Relaxed structures: amorphous Ge27Sb23In20Se30

A learned potential made each cell by melting and quenching, and DFT then relaxed it at 0 K.

A cell of the glass, with its volume free (Ge26In20Sb22Se29), relaxed in r2SCAN+rVV10:
97
Lattice="13.893 0 0 0 13.893 0 0 0 13.893" pbc="T T T"
Se 0.574 6.209 0.149
Ge 3.929 1.019 0.302
In 4.141 7.857 0.44
In 7.651 10.45 0.432
Ge 11.96 5.43 0.797
Sb 6.281 2.459 0.965
Se 2.169 2.504 1.246
Ge 13.088 9.427 1.163
Sb 8.789 4.207 1.34
Se 7.548 13.043 1.274
In 4.149 4.479 1.425
Se 1.536 9.895 1.52
Se 10.98 1.095 1.576
Se 3.399 12.95 1.625
In 0.722 0.075 1.736
Ge 8.067 6.709 1.727
Se 12.329 11.62 1.993
Sb 2.03 6.357 2.378
Se 5.09 10.164 2.351
Ge 9.439 13.571 2.701
Ge 9.919 7.863 3.019
Se 8.812 10.021 2.995
Ge 12.406 8.02 3.066
Sb 5.993 6.164 3.32
In 5.696 12.713 3.345
Sb 12.354 3.504 3.696
Ge 13.584 5.889 3.733
Sb 5.972 1.736 3.813
Ge 10.582 11.576 3.786
Sb 9.515 3.891 4.081
Ge 5.538 8.643 4.101
In 1.564 10.315 4.227
Ge 8.566 1.397 4.305
Sb 1.036 0.605 4.754
Sb 3.18 4.408 4.966
Sb 3.112 12.598 5.152
Se 9.829 7.014 5.274
Sb 13.018 9.279 5.411
Se 3.428 8.7 5.503
Ge 7.328 9.328 5.712
Se 6.559 11.694 5.799
In 7.311 5.501 5.883
Ge 0.101 6.853 5.991
Ge 1.417 2.821 6.282
Ge 12.905 3.476 6.291
Sb 12.978 13.132 6.329
Sb 5.403 3.316 6.417
Ge 2.53 6.569 6.413
In 10.066 9.343 6.652
Sb 8.976 1.014 6.948
In 9.033 12.033 6.933
Ge 11.643 1.479 7.049
Se 6.384 7.639 7.415
Se 9.037 4.846 7.868
Sb 12.569 5.634 7.866
In 5.713 0.658 8.021
Sb 3.296 12.692 8.009
Ge 0.73 13.194 8.442
Ge 1.76 2.894 8.74
In 3.302 9.721 8.772
Se 0.409 9.307 8.878
Sb 3.344 6.628 8.964
Sb 5.43 4.627 9.124
Se 10.245 8.106 9.1
Se 7.567 11.122 9.197
Ge 7.981 6.669 9.263
Se 11.339 11.933 9.345
Se 11.749 1.92 9.48
In 7.906 2.711 9.513
Ge 0.192 1.311 9.706
Sb 0.914 5.238 9.782
Ge 13.704 11.387 9.827
Sb 4.008 2.22 9.904
In 9.636 10.207 10.501
Ge 6.476 12.905 10.576
In 5.82 8.816 10.754
Ge 11.256 5.418 11.325
In 10.847 13.761 11.287
Se 8.299 0.44 11.434
In 0.515 7.875 11.436
Se 8.91 4.533 11.519
Sb 3.171 13.786 11.745
Se 3.055 9.038 11.927
In 5.887 3.503 12.005
Se 13.859 11.43 12.209
Sb 0.703 1.226 12.256
Se 5.88 11.314 12.432
In 1.546 3.994 12.647
Se 3.899 5.313 12.664
Ge 12.199 9.107 12.66
Se 12.164 3.587 12.973
Se 10.045 10.726 12.994
Ge 9.796 2.694 13.127
Se 10.707 7.048 13.219
In 2.678 11.351 13.162
Se 7.209 7.846 13.69
In 12.285 13.446 13.678

A cell of the glass, with its volume free (Ge27In19Sb23Se30), relaxed in r2SCAN+rVV10:
99
Lattice="13.9657 0 0 0 13.9657 0 0 0 13.9657" pbc="T T T"
In 3.884 5.106 0.231
Sb 9.849 8.36 1.015
Ge 2.899 10.574 1.032
Se 1.736 0.218 1.188
Sb 13.022 0.875 1.159
Se 8.697 1.399 1.237
Se 4.436 2.578 1.315
Se 13.775 8.655 1.276
Ge 0.436 11.034 1.277
Ge 11.451 4.339 1.509
Ge 4.204 8.536 1.499
Sb 4.638 12.58 1.468
Ge 6.958 11.148 1.582
Sb 0.197 3.661 1.864
Se 7.052 5.09 2.309
Se 3.04 6.573 2.33
Ge 10.736 2.143 2.563
In 6.69 2.48 2.708
Ge 12.969 12.542 2.676
Ge 2.494 1.984 2.771
Sb 6.411 8.871 2.932
Sb 10.924 6.543 2.981
Sb 11.013 10.684 3.056
Sb 8.709 12.464 3.259
In 0.095 6.528 3.603
Ge 8.692 5.457 4.018
In 5.012 6.218 4.285
Se 6.539 0.473 4.385
In 3.902 0.47 4.537
Se 9.359 3.103 4.473
Se 13.123 2.662 4.561
Se 0.541 13.076 4.559
Se 1.503 8.88 4.731
Ge 5.617 10.212 5.074
Se 3.727 11.783 5.253
Ge 7.718 11.425 5.563
Se 5.853 3.68 5.754
Se 2.524 5.434 5.942
Sb 11.519 10.743 5.894
Ge 13.139 0.66 5.972
Ge 7.249 5.723 6.095
In 11.31 3.758 6.197
In 0.522 10.875 6.153
Se 12.375 6.114 6.305
Ge 2.652 7.778 6.545
Sb 9.098 9.256 6.462
Sb 10.751 13.432 6.7
In 7.79 1.712 6.794
Se 2.911 1.272 6.936
Ge 4.722 9.102 7.099
In 3.956 3.647 7.679
Se 8.846 4.81 7.725
Ge 6.501 7.538 7.749
Ge 4.041 11.523 7.78
Ge 0.14 1.964 7.886
In 0.359 4.997 7.967
Sb 6.957 12.263 8.084
Se 11.564 2.203 8.254
In 10.644 7.11 8.395
Se 1.194 7.778 8.454
Sb 1.237 11.133 8.885
Se 5.129 5.886 8.956
Sb 8.992 10.432 9.067
Ge 11.91 12.837 9.079
Sb 12.28 10.168 9.15
Se 5.784 2.208 9.267
Ge 0.293 13.798 9.296
In 3.291 13.941 9.394
Se 2.251 3.98 9.8
Ge 7.349 8.456 9.886
In 7.251 4.521 10.006
In 7.926 0.37 10.062
Se 12.516 5.718 10.092
In 2.737 6.571 10.266
Se 9.219 2.846 10.584
Sb 4.88 8.833 11.088
In 12.057 3.14 11.196
Se 8.659 6.911 11.193
Sb 10.527 13.744 11.225
Sb 6.172 11.394 11.42
In 4.839 2.147 11.792
Sb 13.672 0.358 11.894
Sb 12.219 10.168 12.03
Sb 2.444 10.393 12.332
Se 1.464 7.361 12.373
Se 6.82 0.468 12.474
Ge 13.409 5.848 12.486
Se 6.244 4.338 12.567
Sb 4.007 12.787 12.577
In 2.243 1.502 12.659
Ge 0.212 11.763 12.862
In 8.411 2.888 13.096
Sb 10.215 11.728 13.241
Se 10.456 4.639 13.333
Ge 7.778 7.847 13.32
Ge 7.823 10.432 13.279
Ge 5.235 7.472 13.443
Se 1.512 3.983 13.484
Ge 12.14 7.932 13.536

A cell of the glass, with its volume free (Ge27In21Sb23Se30), relaxed in r2SCAN+rVV10:
101
Lattice="14.1782 0 0 0 14.1782 0 0 0 14.1782" pbc="T T T"
Ge 13.832 8.37 0.228
In 1.013 0.934 0.375
Se 13.873 5.983 0.701
Ge 4.974 13.4 0.843
Sb 1.454 11.487 1.078
Se 12.57 13.892 1.095
Se 8.628 0.662 1.441
Se 11.449 3.324 1.435
Ge 7.37 6.368 1.399
In 4.677 3.065 1.609
In 3.629 5.686 1.687
Se 7.305 4.015 1.898
Sb 3.506 9.71 1.866
Sb 5.922 11.2 2.044
In 11.867 11.57 2.385
Se 4.457 0.606 2.723
Ge 12.639 1.572 2.651
Ge 9.491 6.91 2.716
Sb 13.537 9.265 2.691
In 12.266 6.641 2.895
Se 5.656 7.157 2.974
Sb 1.085 1.921 3.068
Se 9.348 11.783 3.195
In 1.212 13.219 3.371
Se 1.942 6.384 3.632
In 9.004 9.257 3.89
Se 11.082 1.223 4.496
In 6.526 5.145 4.483
In 2.643 8.945 4.503
In 5.387 12.6 4.589
Se 4.599 3.399 4.712
Se 13.265 12.206 4.714
Se 9.048 5.778 4.91
Ge 2.809 4.882 5.348
Se 7.156 0.192 5.458
Se 6.882 10.057 5.504
Se 2.649 12.312 5.497
In 10.779 3.67 5.639
Sb 12.876 5.539 5.641
Ge 10.288 11.975 5.7
Sb 0.664 3.469 5.904
Ge 4.994 8.616 5.922
Se 10.706 9.512 5.964
Ge 1.729 0.708 6.181
In 13.123 0.368 6.305
Se 0.756 8.592 6.518
Se 6.03 6.456 7.039
Se 8.78 2.724 7.086
In 0.703 11.26 7.174
Ge 8.12 12.925 7.154
Sb 4.463 0.874 7.298
Ge 3.694 5.787 7.428
In 8.516 8.601 7.476
Se 12.424 12.205 7.888
Ge 12.356 7.297 8.036
Ge 2.493 7.783 8.103
Sb 4.158 9.847 8.205
Sb 9.776 0.621 8.287
Sb 5.693 12.623 8.305
Se 2.097 0.576 8.613
Sb 12.52 2.354 8.775
In 0.996 3.418 8.824
In 7.356 4.383 8.772
Se 10.2 6.125 8.861
Ge 5.349 2.546 9.239
Ge 3.502 4.2 9.31
Se 13.644 5.933 9.71
Sb 2.149 11.511 9.682
Ge 1.445 7.215 10.219
Se 8.733 9.964 10.21
In 6 9.115 10.263
Sb 12.468 9.322 10.399
Sb 11.855 12.11 10.435
In 11.111 4.12 10.663
Ge 9.087 0.971 10.878
In 9.094 7.371 10.944
Ge 5.668 13.014 10.918
Ge 0.887 9.498 10.976
Sb 6.472 6.437 11.124
In 13.246 1.114 11.164
Sb 4.24 1.131 11.263
Sb 8.297 3.474 11.375
Se 14.153 12.836 11.426
Sb 2.74 5.364 11.617
Ge 7.835 13.334 11.97
Sb 4.633 10.835 12.1
Se 10.909 0.779 12.508
Ge 8.66 11.018 12.533
Se 0.525 2.722 12.644
Ge 11.84 8.917 12.992
Sb 5.842 2.577 13.108
In 12.506 4.339 13.186
Se 10.271 7.155 13.28
Ge 1.667 9.381 13.328
Sb 2.805 13.171 13.425
Ge 6.352 7.612 13.548
Sb 3.621 7.373 13.553
Se 10.898 11.093 13.602
Ge 6.651 10.117 13.763
Ge 6.949 0.311 13.965
Ge 9.561 2.393 14.17

A cell of the glass, with its volume free (Ge27In19Sb23Se30), relaxed in r2SCAN+rVV10:
99
Lattice="14.0217 0 0 0 14.0217 0 0 0 14.0217" pbc="T T T"
Se 2.156 2.224 0.059
Sb 3.751 8.399 0.672
Ge 11.967 6.513 0.804
Se 7.356 11.801 0.817
In 5.625 13.74 0.81
In 0.91 13.703 0.91
Ge 11.041 0.4 0.989
Ge 8.143 7.634 1.225
Sb 10.562 10.355 1.248
Ge 11.147 4.216 1.286
Ge 2.799 4.283 1.409
Ge 5.312 3.593 1.643
Sb 12.871 2.199 1.818
Se 3.405 12.683 1.827
Ge 7.839 5.273 1.871
Sb 0.83 8.513 2.007
Ge 12.203 8.451 2.35
In 5.688 10.285 2.562
Se 5.869 1.494 2.806
Se 9.827 13.589 2.951
Se 9.759 4.591 3.217
Sb 1.155 5.905 3.206
Sb 3.919 6.701 3.244
Ge 11.656 11.901 3.288
Sb 8.468 8.825 3.587
Ge 6.027 4.988 3.709
Sb 0.084 13.014 3.843
In 3.532 0.425 3.862
Se 2.227 2.692 3.968
Sb 1.964 10.028 4.151
Se 6.389 12.373 4.291
Sb 12.406 1.268 4.544
In 9.208 1.774 4.754
Sb 11.112 8.104 4.771
Ge 6.922 7.074 4.96
Sb 4.564 8.645 5.226
Sb 12.942 5.07 5.448
Ge 0.35 2.776 5.499
Ge 7.058 3.44 5.524
In 8.398 11.292 5.562
Sb 11.184 10.862 5.722
Se 0.363 9.042 5.897
Ge 4.697 13.102 5.867
Se 3.095 5.245 6.543
Sb 8.436 5.479 6.607
In 0.096 11.828 6.669
Se 8.618 13.777 6.947
Se 3.265 11.622 7.023
In 0.677 6.381 7.302
Se 7.292 9.725 7.355
Ge 6.296 0.047 7.469
Se 1.304 1.636 7.453
Ge 4.381 7.161 7.535
Ge 5.992 2.444 7.596
In 11.153 4.566 7.742
Se 11.32 1.785 7.794
In 9.68 8.046 7.897
In 3.498 3.182 8.127
Se 2.299 8.188 8.566
Sb 6.588 5.525 8.771
Se 12.52 7.775 9.025
Se 10.934 11.711 9.074
In 8.259 11.202 9.25
In 13.441 2.03 9.28
Se 0.567 11.807 9.303
Se 7.413 2.895 9.504
Se 0.057 4.631 9.528
In 9.391 0.925 9.574
In 3.922 11.713 9.621
Se 6.301 13.07 9.657
Se 5.301 9.355 9.943
Se 2.549 0.354 10.265
In 12.794 10.15 10.253
Se 3.279 3.984 10.686
Sb 10.28 4.544 10.69
Sb 8.471 6.787 10.691
Ge 3.465 8.105 10.686
Ge 12.569 6.063 10.769
Se 13 1.05 11.631
In 10.224 12.934 11.579
Ge 4.249 5.978 11.68
Se 8.756 10.524 11.717
Sb 0.932 13.004 11.946
In 3.79 1.772 12.06
Se 3.373 11.631 12.28
Ge 6.589 6.129 12.538
Ge 2.457 9.437 12.513
Se 6.097 0.951 12.641
Ge 6.453 10.739 12.674
In 13.827 3.387 12.913
Sb 13.844 9.585 12.887
Sb 0.015 6.632 13.048
Ge 9.606 3.69 13.357
Sb 10.145 7.848 13.378
Se 9.393 1.255 13.53
Ge 2.822 6.069 13.668
Ge 6.316 8.335 13.705
Sb 12.089 12.246 13.735
Ge 7.123 4.005 13.8

A cell of the glass, with its volume free (Ge27In21Sb23Se30), relaxed in r2SCAN+rVV10:
101
Lattice="14.1814 0 0 0 14.1814 0 0 0 14.1814" pbc="T T T"
In 11.573 5.506 0.081
Se 10.379 1.179 0.177
Se 1.64 6.45 0.257
In 1.939 12.666 0.304
Se 1.135 10.067 0.373
Sb 14.139 1.851 0.837
Ge 8.911 13.657 1.134
Se 12.036 7.94 1.211
Ge 9.104 9.627 1.382
In 7.777 6.433 1.644
Se 12.566 12.053 1.602
Se 4.563 4.123 1.692
Se 6.766 10.088 1.691
Ge 11.771 2.094 2.04
Se 8.418 3.831 1.981
Ge 10.238 11.747 1.961
Se 7.046 0.186 2.407
Sb 1.509 0.143 2.541
In 0.552 7.383 2.527
Se 3.631 7.829 2.521
Sb 10.888 4.53 2.649
Ge 5.363 6.136 2.826
Ge 10.09 7.846 2.827
In 2.117 3.348 3.205
Se 13.846 5.136 3.777
Sb 14.002 9.765 3.965
Sb 2.641 11.568 4.075
In 6.892 11.946 4.133
Sb 11.143 0.733 4.23
In 8.173 2.03 4.208
Se 10.16 11.519 4.334
Ge 11.286 9.351 4.509
Ge 13.78 14.163 4.521
Sb 4.373 9.246 4.602
Se 4.368 13.595 4.59
Se 5.599 3.012 5.136
Ge 5.341 5.464 5.249
Se 2.933 5.374 5.744
Sb 7.975 9.013 5.766
Sb 1.331 1.593 5.936
Sb 9.322 4.636 5.907
Ge 13.445 6.146 5.924
Se 13.4 12.186 5.918
Ge 2.765 7.84 6.238
Ge 0.328 8.354 6.176
Ge 10.934 2.474 6.264
Ge 1.485 11.276 6.611
Sb 8.1 13.919 6.641
Ge 11.137 6.331 6.834
Ge 10.422 8.673 6.758
Ge 4.436 13.516 6.974
In 6.329 7.208 7.2
Sb 13.378 2.765 7.475
Ge 5.763 3.077 7.587
Se 4.929 11.249 7.598
In 7.668 11.229 7.552
Sb 1.973 13.689 7.839
Ge 10.181 0.79 7.97
Ge 6.108 0.706 8.063
Ge 7.944 4.086 8.23
In 3.335 4.146 8.273
Sb 0.257 5.26 8.319
Se 3.992 8.158 8.266
Se 13.949 8.877 8.407
In 12.052 12.887 8.448
Sb 11.296 9.918 9.03
Ge 11.955 5.783 9.078
Se 7.212 6.116 9.44
Sb 13.619 1.022 9.735
In 2.2 1.908 9.681
Sb 9.001 2.246 9.899
Se 8.733 10.608 9.88
In 4.348 5.979 10.129
In 4.238 11.771 10.32
Ge 10.948 3.978 10.442
Sb 1.364 11.376 10.575
Sb 6.069 13.996 10.568
Ge 11.364 7.59 10.651
In 9.579 13.13 10.883
Se 5.808 9.573 11.101
Ge 4.166 1.492 11.5
Sb 0.956 4.257 11.466
Se 5.199 3.738 11.789
Se 13.51 8.045 11.805
Sb 12.771 2.68 11.906
Se 11.883 11.854 12.048
Sb 9.857 5.79 12.071
Se 1.132 13.513 12.077
Sb 4.464 7.713 12.521
Ge 2.57 9.816 12.555
Ge 13.925 5.964 13.085
In 7.369 6.999 13.064
Se 9.138 9.259 13.188
Se 7.828 13.184 13.21
In 6.816 10.74 13.309
Se 4.112 11.576 13.456
In 3.06 3.876 13.565
In 12.761 9.997 13.724
In 12.761 13.796 13.658
Se 3.751 1.234 13.89
In 6.695 2.194 14.063

A cell of the glass, with its volume free (Ge27In19Sb23Se30), relaxed in r2SCAN+rVV10:
99
Lattice="14.0716 0 0 0 14.0716 0 0 0 14.0716" pbc="T T T"
Ge 8.371 10.696 0.018
Sb 5.336 12.811 0.502
Sb 12.28 11.966 0.742
Ge 11.12 0.355 0.986
Sb 2.498 0.224 1.072
Se 9.499 3.067 1.117
Ge 7.947 4.933 1.126
Ge 2.548 10.035 1.165
In 8.35 0.524 1.426
In 12.778 8.486 1.404
Sb 9.141 7.277 1.482
Se 5.926 1.898 1.635
Se 13.336 4.507 1.652
In 0.465 2.148 1.769
Sb 5.67 7.546 2.022
In 0.646 6.828 2.515
Ge 8.974 10.673 2.481
Ge 3.114 8.089 2.661
Sb 1.567 12.068 2.683
Ge 5.949 11.703 2.842
Sb 5.992 4.761 2.948
Se 12.373 0.991 3.033
Sb 11.607 10.545 3.136
Se 2.432 3.747 3.243
In 11.186 3.415 3.327
Ge 6.99 9.47 3.413
Ge 3.382 1.462 3.744
Sb 8.168 12.928 3.758
Sb 10.206 6.033 3.889
Ge 3.807 11.7 4.096
Se 3.383 9.363 4.771
Ge 7.821 5.213 4.854
Se 1.246 0.805 4.975
Se 9.565 1.859 5.224
Se 0.365 6.849 5.194
In 1.052 4.267 5.372
In 0.523 10.017 5.439
Se 5.062 2.306 5.701
Se 12.591 3.866 5.871
Se 4.342 6.129 6.043
Sb 7.054 9.361 6.13
Sb 5.343 12.396 6.19
In 11.858 6.745 6.304
Ge 6.662 6.766 6.354
Ge 10.545 12 6.369
Ge 8.205 3.326 6.592
Se 12.692 13.272 6.65
In 11.651 1.554 6.77
Ge 4.196 0.537 7.115
Ge 1.818 1.112 7.244
Ge 4.505 4.114 7.329
In 9.591 8.415 7.296
Se 8.418 13.063 7.641
Se 2.108 3.583 7.728
Se 1.841 11.673 7.695
Se 9.464 4.827 8.11
Ge 13.315 8.553 8.117
Ge 4.179 11.194 8.19
Se 11.039 10.45 8.273
Se 1.078 6.807 8.423
In 7.736 1.416 8.526
Ge 7.319 6.004 8.644
Sb 4.377 8.68 8.925
In 0.012 0.209 9.038
Se 5.139 1.084 9.287
Se 12.121 2.019 9.319
Ge 0.662 10.267 9.289
Ge 5.791 4.141 9.601
Se 8.625 7.711 9.773
Ge 7.938 12.144 10.016
Se 12.292 7.867 10.315
In 6.761 9.642 10.305
Sb 5.228 12.606 10.251
Se 3.776 5.36 10.38
Se 13.553 12.06 10.475
Ge 0.236 6.659 10.614
In 10.685 11.793 10.627
Ge 2.568 9.53 10.709
Se 1.999 0.918 10.912
Se 8.483 1.878 11.011
In 10.772 0.515 11.14
In 9.695 4.474 11.065
Se 13.798 4.422 11.283
In 2.161 3.487 11.481
Ge 3.239 11.599 11.892
Sb 1.814 7.68 12.522
Sb 7.039 4.856 12.726
Sb 1.119 13.058 12.767
In 4.51 6.317 13.033
Sb 10.761 10.208 13.049
Sb 6.549 8.919 13.106
Sb 7.773 13.083 13.107
Se 12.346 1.471 13.193
Sb 5.46 2.434 13.239
In 11.726 4.206 13.428
Sb 11.1 7.224 13.467
Sb 0.424 9.983 13.597
Ge 4.472 10.495 13.698
Se 3.222 3.734 13.883
